Relaxed structures from a DFT study of these cases:
- an O vacancy with added 2 F near the interface of amorphous Al2O3 on amorphous InGaZnO4
- an O vacancy near the interface of amorphous Al2O3 on amorphous InGaZnO4

They can include metastable forms and reference structures, such as a clean host or a free molecule. Learned potentials proposed many of the starting structures, and made any amorphous part.

A periodic cell (Al52F2Ga20In20O157Zn20), relaxed in r2SCAN:
271
Lattice="11 0 0 0 11 0 0 0 25.6374" pbc="T T T"
O 7.579 9.466 0.213
O 0.288 9.903 0.236
Ga 8.293 3.738 0.284
In 2.569 3.926 0.469
Zn 6.949 0.24 0.638
Zn 3.551 0.505 0.657
O 5.703 7.179 0.654
Ga 5.692 5.292 1.049
In 9.415 9.076 1.041
O 5.843 3.213 1.14
O 8.966 5.308 1.076
In 3.572 7.488 1.075
O 1.385 7.699 1.131
In 10.941 6.128 1.161
O 3.838 5.358 1.306
O 3.086 2.18 1.615
O 9.058 2.642 1.59
Zn 10.96 2.876 1.607
O 3.347 9.78 1.574
O 0.4 0.96 1.731
Zn 1.468 9.621 1.842
O 0.904 4.441 2.176
O 5.836 0.248 2.324
Ga 5.77 2.075 2.506
O 9.618 7.526 2.527
O 8.797 10.583 2.456
O 6.383 5.537 2.843
Zn 8.423 5.802 2.924
Ga 10.37 0.288 3.084
O 4.272 7.66 3.09
Ga 2.828 1.99 3.406
Zn 8.85 2.866 3.485
O 0.382 9.703 3.486
In 4.256 9.841 3.478
O 1.024 6.705 3.696
O 7.143 2.069 3.783
O 4.591 2.657 3.836
Zn 4.943 4.675 3.908
Ga 1.289 4.862 3.953
Ga 10.699 7.962 3.973
O 2.857 0.31 4.081
In 7.376 10.857 4.1
O 9.333 4.546 4.229
Zn 2.844 7.101 4.281
In 6.003 7.279 4.305
O 1.653 2.985 4.381
O 6.011 9.347 4.441
O 10.084 1.461 4.473
O 3.168 5.162 4.522
O 7.905 6.894 5.011
Zn 1.581 10.158 5.029
O 2.947 8.815 5.133
Ga 5.875 2.407 5.328
O 6.141 4.211 5.472
O 8.762 10.05 5.478
Zn 0.078 2.924 5.645
O 10.626 8.095 5.771
O 6.545 0.838 5.896
O 0.8 4.88 5.875
In 8.298 5.002 5.954
O 4.991 6.779 6.115
F 4.097 2.091 6.298
In 2.731 3.962 6.271
In 9.715 0.55 6.508
In 8.641 8.235 6.617
O 0.787 10.705 6.722
Zn 0.26 6.51 6.753
O 9.704 2.621 7.025
In 3.853 8.273 6.952
O 1.503 2.469 7.144
Zn 2.559 0.795 7.203
Zn 5.606 5.332 7.345
O 4.069 10.384 7.33
O 9.383 6.3 7.407
O 1.71 7.66 7.614
O 7.413 4.434 7.727
In 6.288 10.819 7.667
O 4.045 4.209 7.802
O 6.978 8.805 7.786
Ga 0.766 9.26 7.915
O 8.36 0.44 8.14
O 5.983 1.838 8.6
In 7.998 2.592 8.574
O 10.043 9.045 8.595
Ga 4.322 2.644 8.721
In 0.247 3.018 8.798
Zn 8.5 5.475 9.043
O 3.243 1.138 9.102
O 4.152 8.31 9.054
O 5.801 6.126 9.179
Ga 3.826 10.177 9.263
O 1.898 9.752 9.353
O 10.957 1.053 9.46
O 9.463 3.788 9.608
Zn 2.233 7.532 9.576
In 6.255 8.123 9.656
O 5.65 10.386 9.81
O 1.687 3.921 9.965
In 9.337 10.918 9.962
Ga 9.918 7.895 10.119
Zn 1.597 0.462 10.214
O 8.247 7.058 10.222
O 0.391 6.89 10.305
O 4.435 3.354 10.45
F 6.923 3.946 10.367
Ga 5.316 4.982 10.502
Zn 6.124 1.244 10.565
O 8.07 1.466 10.594
O 3.084 6.44 10.856
Ga 2.768 3.074 11.247
O 9.75 9.37 11.29
In 1.245 5.415 11.586
O 2.145 1.425 11.727
In 9.139 2.898 11.683
O 3.362 9.419 11.799
Ga 4.193 7.466 11.92
O 5.857 8.47 11.942
Zn 7.667 6.315 12.046
O 10.987 3.661 12.14
O 5.514 5.923 12.073
O 5.245 1.218 12.245
Zn 4.984 10.329 12.393
O 8.34 4.639 12.543
O 2.79 4.252 12.618
O 10.115 1.119 12.787
Ga 0.93 1.306 13.095
Ga 9.82 8.979 13.105
O 8.309 7.809 13.226
Ga 2.309 9.141 13.318
O 0.566 8.284 13.407
Zn 4.327 4.903 13.472
O 3.318 7.4 13.515
O 0.536 5.612 13.644
Ga 5.945 2.062 13.679
Ga 6.663 8.444 13.749
O 7.8 2.221 13.774
Al 10.981 3.988 13.885
O 1.525 10.775 13.922
O 5.9 3.871 13.978
Al 7.787 4.082 14.108
O 6.241 10.199 14.054
O 0.975 2.614 14.366
Al 0.649 6.987 14.645
O 9.513 9.954 14.608
In 9.313 1.088 14.801
O 9.491 3.822 14.882
O 7.487 5.598 15.071
O 3.124 9.261 15.108
O 5.756 7.628 15.231
Al 3.666 7.536 15.326
O 5.328 1.474 15.366
O 4.15 5.72 15.359
O 10.224 7.252 15.625
O 1.991 6.778 15.722
Al 1.956 10.462 15.657
Al 6.185 10.945 15.655
O 3.083 3.426 15.842
Al 5.847 5.72 15.847
Al 1.408 2.55 16.118
Al 2.49 5.076 16.123
Al 8.666 6.506 16.081
Al 9.848 8.992 16.08
O 7.826 0.315 16.215
O 2.26 1.025 16.307
Al 4.605 2.773 16.416
O 0.716 4.283 16.394
O 8.208 8.26 16.381
O 0.488 9.68 16.381
O 10.55 1.875 16.479
Al 9.861 3.585 16.697
O 5.762 4.112 16.769
O 5.543 9.774 16.796
Al 6.532 8.245 16.939
O 8.081 2.802 17.23
O 8.931 5.147 17.216
O 3.972 7.696 17.293
O 6.65 6.417 17.382
Al 7.293 4.311 17.628
O 2.741 10.187 17.707
Al 7.906 1.15 17.774
O 4.31 1.943 17.929
O 2.61 5.246 17.887
Al 4.206 9.338 17.852
O 1.552 2.555 18.11
Al 0.998 9.592 18.091
Al 2.647 1.065 18.154
Al 2.766 6.908 18.355
O 10.294 3.496 18.537
Al 1.137 4.336 18.497
O 10.189 9.09 18.547
O 1.391 7.96 18.573
O 6.493 0.539 18.654
Al 10.892 1.792 18.679
O 6.756 8.521 18.722
O 9.325 0.806 18.759
O 0.106 5.765 18.845
O 0.864 0.197 18.857
Al 9.464 5.05 19.215
Al 7.207 6.801 19.151
O 7.462 4.742 19.335
Al 10.7 7.439 19.268
O 8.941 6.84 19.351
Al 5.125 1.518 19.472
O 4.564 9.357 19.64
Al 9.485 10.294 19.654
Al 6.391 9.983 19.796
O 3.356 0.892 19.892
O 3.472 6.775 19.969
O 1.844 4.278 20.301
O 5.993 2.807 20.45
O 5.959 6.402 20.358
O 0.43 1.901 20.482
O 8 10.18 20.52
Al 0.966 0.19 20.736
Al 6.158 4.63 20.772
Al 4.855 7.775 20.758
O 5.582 0.358 20.89
O 9.779 4.715 20.945
O 2.072 9.759 20.855
Al 2.942 5.473 21.028
O 0.122 7.467 20.997
Al 3.759 10.474 20.95
O 10.443 10.346 21.092
Al 1.302 3.03 21.434
O 6.207 8.785 21.48
O 4.374 4.573 21.611
Al 6.604 1.664 21.805
Al 0.075 5.776 21.809
Al 1.676 8.166 21.769
O 3.624 8.266 22.02
Al 7.603 9.617 22.143
O 8.27 2.336 22.235
O 1.846 6.281 22.159
O 7.192 4.851 22.292
Al 8.875 4.188 22.378
O 2.686 2.454 22.469
O 0.996 0.44 22.554
O 0.458 3.984 22.631
O 3.871 10.942 22.759
Al 4.137 3.367 22.887
Al 10.611 10.22 22.877
O 7.005 0.105 23.022
O 9.064 9.067 23.002
O 5.61 2.401 23.112
O 9.804 5.93 23.098
Al 2.467 0.862 23.298
O 0.766 8.833 23.278
O 5.03 6.436 23.606
Al 4.147 7.904 23.639
Al 6.583 5.755 23.694
Al 5.355 10.823 23.73
Al 9.285 7.45 23.762
Al 8.698 1.7 23.851
O 9.992 0.517 24.194
O 9.315 3.529 24.191
O 7.585 7.154 24.192
Al 0.098 3.938 24.316
O 5.36 9.121 24.256
O 4.051 3.47 24.658
O 2.831 8.031 24.771
O 2.15 0.538 24.961
Al 5.707 2.64 24.991
Al 1.048 8.378 25.011
O 6.693 4.602 25.08
O 5.198 0.806 25.219
O 7.499 1.948 25.16
O 0.994 5.143 25.217
O 10.266 7.653 25.234
Al 6.559 8.211 25.195
O 0.583 2.573 25.331
Al 0.442 0.735 25.491

A periodic cell (Al52F2Ga20In20O157Zn20), relaxed in r2SCAN:
271
Lattice="11 0 0 0 11 0 0 0 25.6374" pbc="T T T"
O 7.588 9.459 0.225
Ga 8.291 3.753 0.294
O 0.327 9.935 0.277
In 2.577 3.879 0.493
O 5.71 7.134 0.633
Zn 7.006 0.258 0.684
Zn 3.591 0.463 0.661
In 3.558 7.423 1.025
Ga 5.701 5.263 1.062
O 8.99 5.327 1.061
In 9.441 9.09 1.064
O 5.887 3.218 1.151
In 10.967 6.16 1.152
O 1.393 7.74 1.159
O 3.846 5.316 1.331
O 3.516 9.596 1.306
O 9.046 2.673 1.602
Zn 10.934 2.934 1.643
O 0.342 1.024 1.724
O 3.274 2.18 1.679
Zn 1.597 9.751 1.87
O 0.935 4.481 2.153
O 5.777 0.252 2.303
O 8.738 10.639 2.413
Ga 5.539 2.075 2.485
O 9.608 7.525 2.541
O 6.382 5.52 2.86
Zn 8.435 5.792 2.91
Ga 10.332 0.3 3.064
O 4.266 7.589 3.09
O 2.583 0.022 3.247
In 4.301 9.769 3.271
Ga 2.751 1.852 3.468
Zn 8.751 2.855 3.486
O 0.298 9.71 3.483
O 7.028 2.073 3.729
O 1.012 6.702 3.742
Zn 4.921 4.659 3.916
Ga 1.31 4.847 3.947
O 4.501 2.587 3.969
Ga 10.696 7.987 3.981
In 7.337 10.89 4.087
O 9.293 4.521 4.235
O 1.55 2.963 4.291
Zn 2.815 7.141 4.284
In 6 7.272 4.301
O 5.983 9.357 4.396
O 10.012 1.455 4.469
O 3.168 5.162 4.577
Zn 1.651 10.268 4.933
O 7.895 6.896 5.024
O 2.973 8.879 5.11
Ga 5.908 2.43 5.333
F 2.805 0.924 5.426
O 8.707 10.017 5.45
O 6.16 4.248 5.472
Zn 0.102 2.916 5.651
O 10.618 8.101 5.798
O 0.799 4.877 5.869
O 6.672 0.913 5.955
In 8.26 4.997 5.952
O 5.026 6.793 6.146
In 9.703 0.509 6.449
In 2.747 4.08 6.381
F 4.372 2.366 6.621
In 8.631 8.219 6.603
Zn 0.247 6.499 6.719
O 0.748 10.705 6.704
In 3.892 8.322 6.913
O 9.735 2.585 7.045
O 1.51 2.607 7.226
Zn 2.46 0.855 7.311
Zn 5.626 5.361 7.38
O 9.372 6.272 7.402
O 4.21 10.374 7.369
O 1.732 7.637 7.59
In 6.333 10.819 7.671
O 7.398 4.392 7.769
O 7.012 8.796 7.81
Ga 0.769 9.232 7.834
O 3.99 4.409 7.997
O 8.414 0.388 8.149
In 8.072 2.529 8.511
O 10.095 9.021 8.625
O 6.053 1.861 8.704
Ga 4.403 2.705 8.693
In 0.221 3.061 8.835
Zn 8.483 5.493 9.03
O 3.3 1.18 9.099
O 4.176 8.269 9.055
Ga 3.879 10.161 9.239
O 5.918 6.064 9.28
O 1.945 9.771 9.276
Zn 2.25 7.545 9.543
O 10.971 1.112 9.552
O 9.402 3.8 9.653
In 6.293 8.117 9.664
O 5.681 10.353 9.852
O 1.676 3.914 10.036
In 9.38 10.906 9.974
Ga 9.972 7.882 10.136
Zn 1.642 0.459 10.171
O 8.299 7.051 10.233
Ga 4.707 5.291 10.411
O 0.481 6.911 10.364
O 4.502 3.439 10.456
Zn 6.159 1.189 10.595
O 8.087 1.479 10.583
O 3.197 6.399 10.782
Ga 2.828 3.028 11.249
O 9.762 9.354 11.299
In 1.176 5.341 11.621
O 2.179 1.39 11.716
In 9.185 2.827 11.743
O 3.368 9.37 11.808
Zn 7.55 6.279 11.998
Ga 4.213 7.519 11.977
O 5.886 8.479 11.968
O 5.441 5.935 12.056
O 5.211 1.213 12.239
O 10.958 3.658 12.265
O 8.117 4.523 12.393
Zn 4.996 10.318 12.394
O 2.806 4.256 12.585
O 10.114 1.043 12.762
Ga 0.929 1.252 13.054
Ga 9.8 8.952 13.106
O 8.306 7.758 13.215
Ga 2.287 9.12 13.324
O 0.546 8.28 13.414
Zn 4.346 4.893 13.457
O 3.254 7.364 13.507
O 0.531 5.625 13.639
Ga 5.924 2.028 13.686
O 7.78 2.171 13.741
Ga 6.692 8.438 13.771
O 1.537 10.747 13.918
O 5.872 3.833 14.019
Al 0.063 3.988 14.062
Al 7.749 4.052 14.054
O 6.252 10.193 14.063
O 0.998 2.508 14.34
O 9.494 9.939 14.604
Al 0.642 6.99 14.651
In 9.309 1.073 14.788
O 9.434 3.775 14.838
O 7.477 5.583 15.026
O 3.134 9.243 15.101
O 5.744 7.61 15.221
O 4.136 5.705 15.347
Al 3.654 7.517 15.326
O 5.321 1.45 15.378
O 10.212 7.246 15.626
O 1.981 6.78 15.731
Al 1.967 10.442 15.661
Al 6.189 10.931 15.67
O 3.084 3.41 15.832
Al 5.84 5.695 15.825
Al 1.42 2.525 16.085
O 0.672 4.271 16.068
Al 2.457 5.056 16.083
Al 8.645 6.498 16.053
Al 9.839 8.985 16.075
O 7.831 0.312 16.219
O 2.266 1.006 16.313
Al 4.605 2.764 16.416
O 8.19 8.257 16.355
O 0.482 9.671 16.376
O 10.546 1.872 16.477
Al 9.828 3.573 16.664
O 5.758 4.105 16.773
O 5.536 9.753 16.794
Al 6.52 8.225 16.933
O 8.083 2.802 17.235
O 8.936 5.142 17.184
O 3.967 7.668 17.289
O 6.667 6.395 17.359
Al 7.294 4.316 17.622
O 2.738 10.166 17.697
Al 7.904 1.148 17.777
O 4.305 1.942 17.935
O 2.526 5.219 17.852
Al 4.199 9.313 17.852
O 1.549 2.59 18.06
Al 0.995 9.59 18.089
Al 2.644 1.061 18.152
Al 2.744 6.881 18.337
O 10.326 3.519 18.496
O 6.49 0.529 18.644
Al 10.893 1.795 18.639
Al 1.164 4.312 18.645
O 1.384 7.953 18.567
O 10.195 9.103 18.561
O 6.752 8.502 18.711
O 0.88 0.216 18.831
O 9.33 0.818 18.758
O 0.128 5.755 18.894
Al 7.216 6.79 19.144
Al 9.468 5.051 19.215
O 7.485 4.74 19.327
O 8.953 6.839 19.326
Al 10.705 7.445 19.281
Al 5.127 1.512 19.476
O 4.559 9.346 19.632
Al 9.488 10.309 19.663
Al 6.389 9.968 19.794
O 3.343 0.888 19.893
O 3.478 6.74 19.941
O 1.891 4.246 20.341
O 5.964 6.386 20.342
O 0.454 1.929 20.446
O 6.012 2.796 20.447
O 8.001 10.179 20.512
Al 0.985 0.215 20.723
Al 4.859 7.762 20.739
Al 6.17 4.619 20.78
O 5.573 0.349 20.879
O 9.787 4.716 20.945
O 2.067 9.765 20.851
O 0.11 7.491 21.012
Al 3.763 10.466 20.956
Al 2.965 5.476 21.052
O 10.453 10.389 21.091
Al 1.312 3.006 21.478
O 6.218 8.773 21.451
O 4.393 4.567 21.614
Al 6.613 1.649 21.818
Al 0.071 5.792 21.817
Al 1.671 8.184 21.786
O 3.629 8.26 21.997
O 1.842 6.29 22.143
Al 7.603 9.61 22.138
O 8.287 2.331 22.244
O 7.212 4.853 22.287
Al 8.89 4.186 22.385
O 1.016 0.489 22.538
O 2.711 2.464 22.493
O 0.458 3.988 22.637
O 3.877 10.933 22.768
Al 4.162 3.377 22.907
Al 10.624 10.254 22.879
O 6.989 0.09 23.003
O 9.075 9.084 22.993
O 5.633 2.414 23.112
O 9.809 5.946 23.103
Al 2.487 0.87 23.315
O 0.78 8.882 23.288
O 5.039 6.415 23.561
Al 4.147 7.877 23.621
Al 6.599 5.756 23.693
Al 5.361 10.8 23.748
Al 9.291 7.471 23.769
Al 8.735 1.73 23.868
O 10.023 0.539 24.2
O 9.337 3.54 24.197
O 7.59 7.164 24.186
O 5.36 9.093 24.246
Al 0.119 3.967 24.332
O 4.074 3.469 24.674
O 2.796 7.93 24.709
O 2.164 0.574 24.982
Al 5.733 2.634 24.996
Al 1.065 8.408 25.034
O 6.71 4.593 25.069
O 5.228 0.808 25.213
O 7.525 1.944 25.162
O 1.026 5.169 25.212
O 10.28 7.689 25.232
Al 6.562 8.207 25.21
O 0.62 2.611 25.355
Al 0.452 0.765 25.517

A periodic cell (Al52F2Ga20In20O157Zn20), relaxed in r2SCAN:
271
Lattice="11 0 0 0 11 0 0 0 25.6374" pbc="T T T"
O 7.589 9.46 0.225
Ga 8.291 3.756 0.295
O 0.327 9.936 0.278
In 2.577 3.88 0.494
O 5.71 7.135 0.633
Zn 7.007 0.259 0.684
Zn 3.591 0.465 0.663
In 3.558 7.424 1.026
Ga 5.701 5.265 1.064
O 8.991 5.328 1.063
In 9.441 9.091 1.065
O 5.887 3.219 1.151
In 10.968 6.161 1.155
O 1.393 7.742 1.16
O 3.846 5.317 1.33
O 3.517 9.597 1.306
O 9.045 2.674 1.602
Zn 10.934 2.935 1.643
O 0.342 1.025 1.725
O 3.272 2.182 1.678
Zn 1.598 9.752 1.871
O 0.935 4.48 2.155
O 5.778 0.253 2.303
O 8.74 10.64 2.414
Ga 5.543 2.076 2.487
O 9.609 7.526 2.543
O 6.382 5.521 2.861
Zn 8.435 5.794 2.913
Ga 10.334 0.301 3.065
O 4.267 7.59 3.09
O 2.584 0.023 3.247
In 4.302 9.771 3.272
Ga 2.753 1.854 3.468
Zn 8.753 2.856 3.486
O 0.3 9.711 3.484
O 7.03 2.074 3.731
O 1.013 6.703 3.74
Zn 4.922 4.659 3.917
Ga 1.311 4.848 3.948
O 4.503 2.587 3.969
Ga 10.697 7.988 3.983
In 7.338 10.89 4.088
O 9.294 4.522 4.236
O 1.555 2.965 4.295
Zn 2.816 7.142 4.285
In 6.001 7.273 4.303
O 5.984 9.358 4.396
O 10.014 1.457 4.47
O 3.169 5.163 4.577
Zn 1.653 10.269 4.934
O 7.896 6.896 5.024
O 2.974 8.88 5.111
Ga 5.91 2.431 5.334
F 2.806 0.923 5.428
O 8.709 10.017 5.45
O 6.161 4.249 5.473
Zn 0.102 2.917 5.652
O 10.619 8.101 5.799
O 0.8 4.878 5.869
O 6.674 0.914 5.955
In 8.261 4.997 5.953
O 5.027 6.795 6.148
In 9.703 0.51 6.45
In 2.748 4.078 6.379
F 4.372 2.365 6.621
In 8.632 8.22 6.603
Zn 0.248 6.499 6.72
O 0.748 10.706 6.705
In 3.891 8.322 6.915
O 9.734 2.587 7.045
O 1.51 2.608 7.227
Zn 2.459 0.856 7.312
Zn 5.626 5.361 7.381
O 9.372 6.272 7.402
O 4.211 10.374 7.37
O 1.732 7.638 7.591
In 6.333 10.819 7.672
O 7.397 4.394 7.77
O 7.013 8.796 7.811
Ga 0.769 9.232 7.834
O 3.989 4.409 7.995
O 8.413 0.389 8.149
In 8.072 2.53 8.511
O 10.095 9.022 8.625
O 6.052 1.861 8.704
Ga 4.402 2.705 8.693
In 0.22 3.063 8.835
Zn 8.484 5.494 9.03
O 3.3 1.181 9.1
O 4.176 8.27 9.056
Ga 3.878 10.162 9.24
O 5.917 6.064 9.281
O 1.945 9.772 9.276
Zn 2.25 7.545 9.543
O 10.971 1.114 9.553
O 9.402 3.801 9.653
In 6.293 8.117 9.664
O 5.681 10.354 9.853
O 1.676 3.915 10.037
In 9.38 10.907 9.975
Ga 9.971 7.882 10.136
Zn 1.642 0.461 10.171
O 8.299 7.052 10.234
Ga 4.707 5.291 10.413
O 0.481 6.912 10.365
O 4.501 3.44 10.456
Zn 6.159 1.19 10.595
O 8.086 1.48 10.584
O 3.197 6.4 10.783
Ga 2.828 3.028 11.249
O 9.762 9.355 11.299
In 1.175 5.341 11.621
O 2.179 1.391 11.717
In 9.185 2.828 11.742
O 3.368 9.371 11.808
Zn 7.55 6.28 11.999
Ga 4.213 7.52 11.977
O 5.886 8.479 11.968
O 5.441 5.935 12.058
O 5.21 1.214 12.239
O 10.958 3.659 12.266
O 8.116 4.524 12.394
Zn 4.996 10.318 12.393
O 2.805 4.256 12.586
O 10.114 1.044 12.763
Ga 0.928 1.253 13.054
Ga 9.8 8.953 13.106
O 8.306 7.758 13.216
Ga 2.287 9.121 13.324
O 0.546 8.281 13.415
Zn 4.346 4.893 13.457
O 3.254 7.365 13.508
O 0.532 5.625 13.639
Ga 5.924 2.029 13.687
O 7.779 2.171 13.742
Ga 6.691 8.438 13.771
O 1.537 10.748 13.919
O 5.871 3.833 14.02
Al 0.063 3.989 14.063
Al 7.749 4.053 14.054
O 6.252 10.193 14.063
O 0.997 2.508 14.341
O 9.494 9.94 14.604
Al 0.642 6.991 14.651
In 9.309 1.074 14.788
O 9.434 3.776 14.839
O 7.477 5.583 15.026
O 3.134 9.243 15.102
O 5.744 7.611 15.221
O 4.136 5.706 15.347
Al 3.654 7.517 15.326
O 5.321 1.451 15.378
O 10.212 7.246 15.627
O 1.981 6.781 15.732
Al 1.966 10.443 15.661
Al 6.189 10.931 15.67
O 3.084 3.411 15.833
Al 5.84 5.696 15.825
Al 1.42 2.525 16.086
O 0.672 4.272 16.069
Al 2.457 5.057 16.083
Al 8.645 6.499 16.053
Al 9.839 8.985 16.075
O 7.831 0.312 16.22
O 2.265 1.007 16.314
Al 4.605 2.765 16.417
O 8.19 8.257 16.356
O 0.482 9.672 16.377
O 10.546 1.873 16.478
Al 9.827 3.574 16.665
O 5.757 4.106 16.774
O 5.536 9.754 16.794
Al 6.52 8.226 16.933
O 8.083 2.803 17.236
O 8.936 5.143 17.185
O 3.967 7.668 17.29
O 6.667 6.396 17.359
Al 7.293 4.317 17.622
O 2.738 10.167 17.697
Al 7.903 1.149 17.777
O 4.305 1.943 17.935
O 2.525 5.22 17.853
Al 4.199 9.314 17.852
O 1.549 2.591 18.061
Al 0.995 9.591 18.09
Al 2.644 1.062 18.152
Al 2.743 6.882 18.338
O 10.325 3.52 18.497
O 6.49 0.53 18.645
Al 10.892 1.796 18.639
Al 1.163 4.313 18.646
O 1.383 7.954 18.567
O 10.195 9.104 18.562
O 6.752 8.503 18.712
O 0.88 0.217 18.832
O 9.329 0.819 18.758
O 0.128 5.755 18.895
Al 7.215 6.791 19.145
Al 9.468 5.052 19.216
O 7.485 4.741 19.328
O 8.952 6.84 19.326
Al 10.704 7.446 19.282
Al 5.127 1.513 19.476
O 4.559 9.346 19.632
Al 9.488 10.31 19.663
Al 6.389 9.968 19.795
O 3.343 0.889 19.894
O 3.478 6.741 19.941
O 1.891 4.247 20.342
O 5.963 6.386 20.342
O 0.454 1.93 20.447
O 6.012 2.797 20.447
O 8.001 10.18 20.513
Al 0.985 0.216 20.723
Al 4.859 7.762 20.74
Al 6.17 4.62 20.781
O 5.573 0.349 20.879
O 9.787 4.717 20.946
O 2.067 9.766 20.852
O 0.11 7.492 21.012
Al 3.762 10.467 20.957
Al 2.965 5.477 21.052
O 10.453 10.39 21.092
Al 1.312 3.007 21.479
O 6.218 8.773 21.451
O 4.393 4.567 21.614
Al 6.613 1.649 21.819
Al 0.071 5.793 21.818
Al 1.67 8.185 21.787
O 3.629 8.261 21.998
O 1.841 6.291 22.144
Al 7.603 9.611 22.139
O 8.286 2.332 22.245
O 7.211 4.854 22.288
Al 8.889 4.187 22.386
O 1.016 0.49 22.539
O 2.711 2.465 22.494
O 0.458 3.99 22.638
O 3.876 10.934 22.769
Al 4.161 3.378 22.908
Al 10.624 10.255 22.88
O 6.988 0.091 23.003
O 9.075 9.085 22.994
O 5.633 2.414 23.112
O 9.809 5.948 23.103
Al 2.487 0.871 23.316
O 0.78 8.883 23.289
O 5.039 6.416 23.561
Al 4.147 7.878 23.622
Al 6.599 5.757 23.695
Al 5.36 10.801 23.749
Al 9.291 7.472 23.77
Al 8.735 1.732 23.869
O 10.023 0.54 24.2
O 9.337 3.542 24.197
O 7.59 7.165 24.186
O 5.36 9.094 24.246
Al 0.119 3.968 24.333
O 4.074 3.47 24.675
O 2.796 7.931 24.709
O 2.164 0.575 24.983
Al 5.733 2.635 24.997
Al 1.065 8.409 25.035
O 6.71 4.594 25.07
O 5.227 0.809 25.214
O 7.524 1.945 25.163
O 1.025 5.17 25.214
O 10.28 7.69 25.233
Al 6.563 8.208 25.211
O 0.619 2.611 25.355
Al 0.452 0.766 25.518
